Relaxed structures: P63/mmc Ta4AlC3(0001) on F-43m ZnTe(110)

16 cells of Ta4AlC3(0001) on 5 of ZnTe(110), with [11-20] along [001]; the film is strained by −0.4% and −2.4% in the plane and +1.6% along its normal. The learned potential PET-MAD placed the film on the substrate, for up to three pairs of terminations. DFT then relaxed up to 6 Å on each side of the interface, with the rest of the substrate held and the rest of the film rigid, and the same atoms of each slab alone.

The interface (16 Al, 48 C, 64 Ta, 45 Te and 45 Zn atoms), relaxed in r2SCAN+rVV10:
218
Lattice="0 6.0853 0 -21.5149 0 0 0 0 43.2" pbc="T T F"
Te -19.367 4.4 6.76
Te -15.064 4.4 6.76
Te -10.761 4.4 6.76
Te -6.458 4.4 6.76
Te -2.155 4.4 6.76
Zn -17.217 5.62 7.489
Zn -12.914 5.62 7.489
Zn -8.611 5.62 7.489
Zn -4.308 5.62 7.489
Zn -0.005 5.62 7.489
Zn -19.365 3.059 9.021
Zn -15.062 3.059 9.021
Zn -10.759 3.059 9.021
Zn -6.456 3.059 9.021
Zn -2.153 3.059 9.021
Te -17.215 1.528 9.126
Te -12.912 1.528 9.126
Te -8.609 1.528 9.126
Te -4.306 1.528 9.126
Te -0.003 1.528 9.126
Te -19.363 4.547 11.229
Te -15.06 4.547 11.229
Te -10.757 4.547 11.229
Te -6.454 4.547 11.229
Te -2.151 4.547 11.229
Zn -17.211 6.075 11.273
Zn -12.908 6.075 11.273
Zn -8.605 6.075 11.273
Zn -4.302 6.075 11.273
Zn 0.001 6.075 11.273
Te -17.212 1.521 13.395
Te -12.909 1.521 13.395
Te -8.606 1.521 13.395
Te -4.303 1.521 13.395
Te 0 1.521 13.395
Zn -19.363 3.043 13.395
Zn -15.06 3.043 13.395
Zn -10.758 3.043 13.395
Zn -6.455 3.043 13.395
Zn -2.151 3.043 13.395
Zn -17.212 0 15.547
Zn -12.909 0 15.547
Zn -8.606 0 15.547
Zn -4.303 0 15.547
Zn 0 0 15.547
Te -19.363 4.564 15.547
Te -15.06 4.564 15.547
Te -10.758 4.564 15.547
Te -6.455 4.564 15.547
Te -2.151 4.564 15.547
Te -17.212 1.521 17.698
Te -12.909 1.521 17.698
Te -8.606 1.521 17.698
Te -4.303 1.521 17.698
Te 0 1.521 17.698
Zn -19.363 3.043 17.698
Zn -15.06 3.043 17.698
Zn -10.758 3.043 17.698
Zn -6.455 3.043 17.698
Zn -2.151 3.043 17.698
Te -6.421 4.572 19.801
Te -19.317 4.692 19.788
Te -2.067 4.65 19.808
Zn -12.927 5.994 19.805
Zn -8.608 5.987 19.766
Zn -4.241 6.056 19.817
Zn -21.46 0.112 19.926
Zn -17.142 0.086 19.925
Te -15.079 4.512 19.901
Te -10.742 4.469 19.887
Zn -6.536 2.795 21.676
Zn -10.64 2.69 21.834
Te -4.217 1.635 21.854
Zn -19.312 3.188 21.891
Te -12.893 1.364 21.982
Te -0.028 1.746 22.039
Zn -2.172 3.292 22.028
Te -8.51 1.125 22.063
Te -17.212 1.613 22.111
Zn -14.964 3.031 22.133
Te -19.874 4.764 24.068
Te -6.836 3.591 24.274
Te -15.161 4.716 24.255
Te -2.525 4.792 24.275
Zn -17.811 0.495 24.409
Zn -12.458 0.487 24.442
Zn -4.427 1.53 24.433
Te -10.774 3.522 24.36
Zn -7.267 0.481 24.461
Zn -20.651 1.672 24.489
Ta -19.598 0.304 26.545
Ta -6.167 1.902 26.532
Ta -19.602 3.362 26.533
Ta -8.833 3.414 26.508
Ta -0.77 4.885 26.533
Ta -14.237 0.338 26.569
Ta -3.453 0.314 26.573
Ta -8.885 0.368 26.643
Ta -0.792 1.842 26.624
Ta -16.916 1.876 26.596
Ta -11.54 1.901 26.569
Ta -14.25 3.385 26.589
Ta -3.442 3.38 26.561
Ta -16.892 4.893 26.561
Ta -11.521 4.945 26.592
Ta -6.164 4.94 26.584
C -18.693 1.837 27.747
C -21.38 3.37 27.745
C -5.243 3.402 27.749
C -18.695 4.884 27.747
C -13.336 4.912 27.74
C -7.933 4.929 27.747
C -21.39 0.33 27.763
C -16.027 0.334 27.752
C -10.666 0.376 27.794
C -5.238 0.368 27.756
C -13.322 1.863 27.763
C -7.948 1.888 27.758
C -2.587 1.852 27.766
C -15.984 3.396 27.773
C -10.629 3.41 27.78
C -2.526 4.888 27.762
Ta -20.475 1.854 29.045
Ta -4.354 1.875 29.041
Ta -17.791 3.378 29.041
Ta -20.491 4.891 29.05
Ta -4.344 4.907 29.046
Ta -17.803 0.327 29.053
Ta -12.434 0.342 29.054
Ta -1.66 0.337 29.059
Ta -7.036 0.364 29.051
Ta -15.113 1.859 29.056
Ta -9.732 1.886 29.061
Ta -12.441 3.401 29.06
Ta -7.053 3.405 29.054
Ta -1.654 3.373 29.059
Ta -15.117 4.916 29.073
Ta -9.716 4.927 29.055
C -19.581 0.339 30.404
C -14.205 0.346 30.418
C -3.445 0.347 30.402
C -8.822 0.355 30.407
C -16.894 1.859 30.407
C -11.514 1.872 30.404
C -6.134 1.876 30.405
C -0.753 1.86 30.406
C -19.58 3.379 30.403
C -14.204 3.386 30.407
C -8.819 3.397 30.411
C -3.442 3.392 30.405
C -16.894 4.904 30.409
C -11.511 4.913 30.411
C -6.131 4.918 30.4
C -0.749 4.904 30.407
Ta -21.359 0.346 31.738
Ta -15.981 0.346 31.738
Ta -10.602 0.346 31.738
Ta -5.223 0.346 31.738
Ta -18.67 1.867 31.738
Ta -13.291 1.867 31.738
Ta -7.912 1.867 31.738
Ta -2.534 1.867 31.738
Ta -21.359 3.388 31.738
Ta -15.981 3.388 31.738
Ta -10.602 3.388 31.738
Ta -5.223 3.388 31.738
Ta -18.67 4.91 31.738
Ta -13.291 4.91 31.738
Ta -7.912 4.91 31.738
Ta -2.534 4.91 31.738
C -17.768 0.347 33.04
C -12.389 0.347 33.04
C -7.011 0.347 33.04
C -1.632 0.347 33.04
C -20.457 1.869 33.04
C -15.079 1.869 33.04
C -9.7 1.869 33.04
C -4.321 1.869 33.04
C -17.768 3.39 33.04
C -12.389 3.39 33.04
C -7.011 3.39 33.04
C -1.632 3.39 33.04
C -20.457 4.911 33.04
C -15.079 4.911 33.04
C -9.7 4.911 33.04
C -4.321 4.911 33.04
Ta -19.553 0.349 34.262
Ta -14.174 0.349 34.262
Ta -8.795 0.349 34.262
Ta -3.416 0.349 34.262
Ta -16.863 1.871 34.262
Ta -11.485 1.871 34.262
Ta -6.106 1.871 34.262
Ta -0.727 1.871 34.262
Ta -19.553 3.392 34.262
Ta -14.174 3.392 34.262
Ta -8.795 3.392 34.262
Ta -3.416 3.392 34.262
Ta -16.863 4.914 34.262
Ta -11.485 4.914 34.262
Ta -6.106 4.914 34.262
Ta -0.727 4.914 34.262
Al -21.328 0.342 36.473
Al -15.95 0.342 36.473
Al -10.571 0.342 36.473
Al -5.192 0.342 36.473
Al -18.639 1.864 36.473
Al -13.26 1.864 36.473
Al -7.882 1.864 36.473
Al -2.503 1.864 36.473
Al -21.328 3.385 36.473
Al -15.95 3.385 36.473
Al -10.571 3.385 36.473
Al -5.192 3.385 36.473
Al -18.639 4.906 36.473
Al -13.26 4.906 36.473
Al -7.882 4.906 36.473
Al -2.503 4.906 36.473

The strained slab of P63/mmc Ta4AlC3(0001) alone (16 Al, 48 C and 64 Ta atoms), relaxed in r2SCAN+rVV10:
128
Lattice="0 6.0853 0 -21.5149 0 0 0 0 23.04" pbc="T T F"
Ta -19.494 0.372 6.597
Ta -14.115 0.372 6.597
Ta -8.736 0.372 6.597
Ta -3.357 0.372 6.597
Ta -16.804 1.893 6.597
Ta -11.425 1.893 6.597
Ta -6.047 1.893 6.597
Ta -0.668 1.893 6.597
Ta -19.494 3.415 6.597
Ta -14.115 3.415 6.597
Ta -8.736 3.415 6.597
Ta -3.357 3.415 6.597
Ta -16.804 4.936 6.597
Ta -11.426 4.936 6.597
Ta -6.047 4.936 6.597
Ta -0.668 4.936 6.597
C -21.279 0.372 7.765
C -15.901 0.372 7.765
C -10.522 0.372 7.765
C -5.143 0.372 7.765
C -18.59 1.893 7.765
C -13.211 1.893 7.765
C -7.833 1.893 7.765
C -2.454 1.893 7.765
C -21.279 3.415 7.765
C -15.901 3.415 7.765
C -10.522 3.415 7.765
C -5.143 3.415 7.765
C -18.59 4.936 7.765
C -13.211 4.936 7.765
C -7.832 4.936 7.765
C -2.454 4.936 7.765
Ta -17.687 0.372 9.072
Ta -12.308 0.372 9.072
Ta -6.929 0.372 9.072
Ta -1.551 0.372 9.072
Ta -20.376 1.893 9.072
Ta -14.998 1.893 9.072
Ta -9.619 1.893 9.072
Ta -4.24 1.893 9.072
Ta -17.687 3.415 9.072
Ta -12.308 3.415 9.072
Ta -6.929 3.415 9.072
Ta -1.551 3.415 9.072
Ta -20.376 4.936 9.072
Ta -14.998 4.936 9.072
Ta -9.619 4.936 9.072
Ta -4.24 4.936 9.072
C -19.474 0.372 10.425
C -14.095 0.372 10.424
C -8.716 0.372 10.425
C -3.337 0.372 10.424
C -16.784 1.893 10.425
C -11.406 1.893 10.424
C -6.027 1.893 10.425
C -0.648 1.893 10.425
C -19.474 3.414 10.424
C -14.095 3.414 10.424
C -8.716 3.414 10.424
C -3.338 3.414 10.424
C -16.784 4.936 10.424
C -11.406 4.936 10.425
C -6.027 4.936 10.424
C -0.648 4.936 10.425
Ta -21.258 0.371 11.753
Ta -15.88 0.371 11.753
Ta -10.501 0.371 11.753
Ta -5.122 0.371 11.753
Ta -18.569 1.892 11.753
Ta -13.19 1.892 11.753
Ta -7.811 1.892 11.753
Ta -2.433 1.892 11.753
Ta -21.258 3.414 11.753
Ta -15.88 3.414 11.753
Ta -10.501 3.414 11.753
Ta -5.122 3.414 11.753
Ta -18.569 4.935 11.753
Ta -13.19 4.935 11.753
Ta -7.811 4.935 11.753
Ta -2.433 4.935 11.753
C -17.667 0.373 13.054
C -12.288 0.373 13.054
C -6.91 0.373 13.054
C -1.531 0.373 13.054
C -20.357 1.894 13.054
C -14.978 1.894 13.054
C -9.599 1.894 13.054
C -4.22 1.894 13.054
C -17.667 3.415 13.054
C -12.288 3.415 13.054
C -6.91 3.415 13.054
C -1.531 3.415 13.054
C -20.357 4.937 13.054
C -14.978 4.937 13.054
C -9.599 4.937 13.054
C -4.22 4.937 13.054
Ta -19.452 0.375 14.277
Ta -14.073 0.375 14.277
Ta -8.694 0.375 14.277
Ta -3.316 0.375 14.277
Ta -16.762 1.896 14.277
Ta -11.384 1.896 14.277
Ta -6.005 1.896 14.277
Ta -0.626 1.896 14.277
Ta -19.452 3.418 14.277
Ta -14.073 3.418 14.277
Ta -8.694 3.418 14.277
Ta -3.316 3.418 14.277
Ta -16.762 4.939 14.277
Ta -11.384 4.939 14.277
Ta -6.005 4.939 14.277
Ta -0.626 4.939 14.277
Al -21.227 0.368 16.488
Al -15.849 0.368 16.488
Al -10.47 0.368 16.488
Al -5.091 0.368 16.488
Al -18.538 1.889 16.488
Al -13.159 1.889 16.488
Al -7.781 1.889 16.488
Al -2.402 1.889 16.488
Al -21.227 3.411 16.488
Al -15.849 3.411 16.488
Al -10.47 3.411 16.488
Al -5.091 3.411 16.488
Al -18.538 4.932 16.488
Al -13.159 4.932 16.488
Al -7.781 4.932 16.488
Al -2.402 4.932 16.488

The interface (16 Al, 48 C, 64 Ta, 45 Te and 45 Zn atoms), relaxed in r2SCAN+rVV10:
218
Lattice="0 6.0853 0 -21.5149 0 0 0 0 43.2" pbc="T T F"
Te -19.367 4.4 6.793
Te -15.064 4.4 6.793
Te -10.761 4.4 6.793
Te -6.458 4.4 6.793
Te -2.155 4.4 6.793
Zn -17.217 5.62 7.521
Zn -12.914 5.62 7.521
Zn -8.611 5.62 7.521
Zn -4.308 5.62 7.521
Zn -0.005 5.62 7.521
Zn -19.365 3.059 9.054
Zn -15.062 3.059 9.054
Zn -10.759 3.059 9.054
Zn -6.456 3.059 9.054
Zn -2.153 3.059 9.054
Te -17.215 1.528 9.159
Te -12.912 1.528 9.159
Te -8.609 1.528 9.159
Te -4.306 1.528 9.159
Te -0.003 1.528 9.159
Te -19.363 4.547 11.262
Te -15.06 4.547 11.262
Te -10.757 4.547 11.262
Te -6.454 4.547 11.262
Te -2.151 4.547 11.262
Zn -17.211 6.075 11.306
Zn -12.908 6.075 11.306
Zn -8.605 6.075 11.306
Zn -4.302 6.075 11.306
Zn 0.001 6.075 11.306
Te -17.212 1.521 13.428
Te -12.909 1.521 13.428
Te -8.606 1.521 13.428
Te -4.303 1.521 13.428
Te 0 1.521 13.428
Zn -19.363 3.043 13.428
Zn -15.06 3.043 13.428
Zn -10.758 3.043 13.428
Zn -6.455 3.043 13.428
Zn -2.151 3.043 13.428
Zn -17.212 0 15.58
Zn -12.909 0 15.58
Zn -8.606 0 15.58
Zn -4.303 0 15.58
Zn 0 0 15.58
Te -19.363 4.564 15.58
Te -15.06 4.564 15.58
Te -10.758 4.564 15.58
Te -6.455 4.564 15.58
Te -2.151 4.564 15.58
Te -17.212 1.521 17.731
Te -12.909 1.521 17.731
Te -8.606 1.521 17.731
Te -4.303 1.521 17.731
Te 0 1.521 17.731
Zn -19.363 3.043 17.731
Zn -15.06 3.043 17.731
Zn -10.758 3.043 17.731
Zn -6.455 3.043 17.731
Zn -2.151 3.043 17.731
Zn -17.198 5.981 19.798
Zn -21.509 0.001 19.885
Zn -12.897 0 19.883
Zn -8.598 0.002 19.872
Te -19.379 4.536 19.875
Te -15.033 4.54 19.898
Te -2.118 4.532 19.897
Te -10.743 4.588 19.851
Te -6.429 4.591 19.876
Zn -4.256 6.062 19.872
Te -17.157 1.427 21.939
Zn -19.283 2.924 21.945
Zn -6.393 2.967 21.919
Te -4.255 1.494 22.031
Te -12.94 1.56 22.002
Te -8.597 1.58 21.958
Zn -10.801 3.037 21.971
Zn -2.071 2.988 22.04
Te -21.46 1.437 22.101
Zn -15.108 3.032 22.07
Te -10.729 4.824 23.946
Te -19.067 4.455 24.096
Te -2.387 4.578 24.146
Zn -8.519 0.239 24.182
Te -6.709 4.182 24.301
Zn -21.439 0.117 24.395
Te -14.786 4.346 24.368
Zn -4.351 0.476 24.454
Zn -17.547 0.964 24.473
Zn -12.247 0.966 24.468
Al -5.391 1.685 26.546
Al -0.229 1.658 26.48
Al -16.268 1.752 26.53
Al -10.885 1.78 26.498
Al -13.533 3.24 26.519
Al -18.887 3.309 26.522
Al -2.619 3.258 26.511
Al -13.52 0.341 26.563
Al -18.911 0.371 26.568
Al -8.154 0.439 26.569
Al -2.751 0.472 26.571
Al -8.069 3.347 26.567
Al -16.169 4.84 26.603
Al -10.796 4.807 26.578
Al -5.393 4.94 26.562
Al -0.025 4.966 26.607
Ta -17.12 3.311 28.741
Ta -11.744 3.324 28.748
Ta -9.036 4.87 28.747
Ta -3.659 4.883 28.737
Ta -17.114 0.277 28.789
Ta -11.723 0.291 28.774
Ta -6.355 0.296 28.774
Ta -0.983 0.3 28.807
Ta -19.816 1.817 28.751
Ta -14.43 1.821 28.767
Ta -9.048 1.839 28.781
Ta -3.666 1.845 28.803
Ta -6.342 3.327 28.763
Ta -0.972 3.34 28.755
Ta -19.796 4.864 28.759
Ta -14.423 4.863 28.771
C -20.702 0.298 29.993
C -15.323 0.293 29.989
C -9.935 0.3 29.986
C -4.563 0.299 29.989
C -18.02 1.81 29.988
C -12.639 1.812 29.989
C -7.26 1.819 29.987
C -1.874 1.831 30.003
C -20.7 3.34 29.983
C -15.333 3.338 29.984
C -9.956 3.355 29.984
C -4.565 3.362 29.987
C -18.015 4.843 29.985
C -12.63 4.855 29.978
C -7.252 4.854 29.981
C -1.884 4.851 29.988
Ta -18.919 0.293 31.277
Ta -13.539 0.291 31.276
Ta -8.155 0.298 31.275
Ta -2.78 0.298 31.282
Ta -16.224 1.813 31.277
Ta -10.846 1.822 31.275
Ta -5.473 1.82 31.278
Ta -0.089 1.819 31.283
Ta -18.911 3.338 31.27
Ta -13.53 3.34 31.272
Ta -8.154 3.341 31.275
Ta -2.777 3.345 31.277
Ta -16.226 4.856 31.277
Ta -10.845 4.861 31.271
Ta -5.463 4.863 31.272
Ta -0.087 4.858 31.276
C -17.129 0.296 32.615
C -11.75 0.296 32.615
C -6.372 0.296 32.615
C -0.993 0.296 32.615
C -19.818 1.817 32.615
C -14.44 1.817 32.615
C -9.061 1.817 32.615
C -3.682 1.817 32.615
C -17.129 3.339 32.615
C -11.75 3.339 32.615
C -6.372 3.339 32.615
C -0.993 3.339 32.615
C -19.818 4.86 32.615
C -14.44 4.86 32.615
C -9.061 4.86 32.615
C -3.682 4.86 32.615
Ta -20.725 0.298 33.956
Ta -15.346 0.298 33.956
Ta -9.967 0.298 33.956
Ta -4.589 0.298 33.956
Ta -18.035 1.819 33.956
Ta -12.657 1.819 33.956
Ta -7.278 1.819 33.956
Ta -1.899 1.819 33.956
Ta -20.725 3.341 33.956
Ta -15.346 3.341 33.956
Ta -9.967 3.341 33.956
Ta -4.589 3.341 33.956
Ta -18.035 4.862 33.956
Ta -12.657 4.862 33.956
Ta -7.278 4.862 33.956
Ta -1.899 4.862 33.956
C -18.941 0.3 35.254
C -13.562 0.3 35.254
C -8.183 0.3 35.254
C -2.805 0.3 35.254
C -16.251 1.821 35.254
C -10.873 1.821 35.254
C -5.494 1.821 35.254
C -0.115 1.821 35.254
C -18.941 3.343 35.254
C -13.562 3.343 35.254
C -8.183 3.343 35.254
C -2.805 3.343 35.254
C -16.251 4.864 35.254
C -10.873 4.864 35.254
C -5.494 4.864 35.254
C -0.115 4.864 35.254
Ta -17.154 0.301 36.478
Ta -11.776 0.301 36.478
Ta -6.397 0.301 36.478
Ta -1.018 0.301 36.478
Ta -19.844 1.822 36.478
Ta -14.465 1.822 36.478
Ta -9.086 1.822 36.478
Ta -3.708 1.822 36.478
Ta -17.154 3.343 36.478
Ta -11.776 3.343 36.478
Ta -6.397 3.343 36.478
Ta -1.018 3.343 36.478
Ta -19.844 4.865 36.478
Ta -14.465 4.865 36.478
Ta -9.086 4.865 36.478
Ta -3.708 4.865 36.478

The strained slab of P63/mmc Ta4AlC3(0001) alone (16 Al, 48 C and 64 Ta atoms), relaxed in r2SCAN+rVV10:
128
Lattice="0 6.0853 0 -21.5149 0 0 0 0 23.04" pbc="T T F"
Al -18.882 0.253 6.507
Al -13.503 0.253 6.507
Al -8.125 0.253 6.507
Al -2.746 0.253 6.507
Al -16.193 1.774 6.507
Al -10.814 1.774 6.507
Al -5.435 1.774 6.507
Al -0.057 1.774 6.507
Al -18.882 3.295 6.507
Al -13.503 3.295 6.507
Al -8.125 3.295 6.507
Al -2.746 3.295 6.507
Al -16.193 4.816 6.507
Al -10.814 4.816 6.507
Al -5.435 4.816 6.507
Al -0.057 4.816 6.507
Ta -17.094 0.253 8.777
Ta -11.715 0.253 8.777
Ta -6.336 0.253 8.777
Ta -0.957 0.253 8.777
Ta -19.783 1.774 8.777
Ta -14.404 1.774 8.777
Ta -9.025 1.774 8.777
Ta -3.647 1.774 8.777
Ta -17.094 3.296 8.777
Ta -11.715 3.296 8.777
Ta -6.336 3.296 8.777
Ta -0.957 3.296 8.777
Ta -19.783 4.817 8.777
Ta -14.404 4.817 8.777
Ta -9.025 4.817 8.777
Ta -3.647 4.817 8.777
C -20.685 0.253 9.993
C -15.306 0.253 9.993
C -9.927 0.253 9.993
C -4.548 0.253 9.993
C -17.995 1.774 9.993
C -12.617 1.774 9.993
C -7.238 1.774 9.993
C -1.859 1.774 9.993
C -20.685 3.296 9.993
C -15.306 3.296 9.993
C -9.927 3.296 9.993
C -4.548 3.296 9.993
C -17.995 4.817 9.993
C -12.617 4.817 9.993
C -7.238 4.817 9.993
C -1.859 4.817 9.993
Ta -18.896 0.253 11.286
Ta -13.517 0.253 11.286
Ta -8.138 0.253 11.286
Ta -2.76 0.253 11.286
Ta -16.206 1.774 11.286
Ta -10.828 1.774 11.286
Ta -5.449 1.774 11.286
Ta -0.07 1.774 11.286
Ta -18.896 3.295 11.286
Ta -13.517 3.295 11.286
Ta -8.138 3.295 11.286
Ta -2.76 3.295 11.286
Ta -16.206 4.817 11.286
Ta -10.828 4.817 11.286
Ta -5.449 4.817 11.286
Ta -0.07 4.817 11.286
C -17.111 0.253 12.624
C -11.732 0.253 12.624
C -6.353 0.253 12.624
C -0.975 0.253 12.624
C -19.8 1.774 12.624
C -14.421 1.774 12.624
C -9.043 1.774 12.624
C -3.664 1.774 12.624
C -17.111 3.295 12.624
C -11.732 3.295 12.624
C -6.353 3.295 12.624
C -0.975 3.295 12.624
C -19.8 4.817 12.624
C -14.421 4.817 12.624
C -9.043 4.817 12.624
C -3.664 4.817 12.624
Ta -20.706 0.255 13.965
Ta -15.328 0.255 13.965
Ta -9.949 0.255 13.965
Ta -4.57 0.255 13.965
Ta -18.017 1.776 13.965
Ta -12.638 1.776 13.965
Ta -7.26 1.776 13.965
Ta -1.881 1.776 13.965
Ta -20.706 3.297 13.965
Ta -15.328 3.297 13.965
Ta -9.949 3.297 13.965
Ta -4.57 3.297 13.965
Ta -18.017 4.819 13.965
Ta -12.638 4.819 13.965
Ta -7.26 4.819 13.965
Ta -1.881 4.819 13.965
C -18.922 0.257 15.262
C -13.544 0.257 15.262
C -8.165 0.257 15.262
C -2.786 0.257 15.262
C -16.233 1.778 15.262
C -10.854 1.778 15.262
C -5.476 1.778 15.262
C -0.097 1.778 15.262
C -18.922 3.299 15.262
C -13.544 3.299 15.262
C -8.165 3.299 15.262
C -2.786 3.299 15.262
C -16.233 4.821 15.262
C -10.854 4.821 15.262
C -5.476 4.821 15.262
C -0.097 4.821 15.262
Ta -17.136 0.258 16.487
Ta -11.757 0.258 16.487
Ta -6.379 0.258 16.487
Ta -1 0.258 16.487
Ta -19.825 1.779 16.487
Ta -14.447 1.779 16.487
Ta -9.068 1.779 16.487
Ta -3.689 1.779 16.487
Ta -17.136 3.3 16.487
Ta -11.757 3.3 16.487
Ta -6.379 3.3 16.487
Ta -1 3.3 16.487
Ta -19.825 4.822 16.487
Ta -14.447 4.822 16.487
Ta -9.068 4.822 16.487
Ta -3.689 4.822 16.487
